Relaxed structures from a DFT study of the gas-phase oxidative addition IrCl(CO)3 + H2 → IrH2Cl(CO)3

They can include metastable forms and fragments. Learned potentials proposed many of the starting structures.

A free molecule (3 C, 1 Cl, 2 H, 1 Ir and 3 O atoms, singlet), relaxed in ωB97X-D3(BJ):
10
pbc="F F F"
Ir 0.097 0.153 0.118
C 1.916 -0.266 -0.415
O 2.996 -0.482 -0.668
C -0.82 -0.756 -1.412
O -1.337 -1.274 -2.273
C -1.503 0.826 0.985
O -2.397 1.241 1.538
Cl -0.011 -1.882 1.443
H 0.224 1.542 -0.658
H 0.836 0.9 1.341
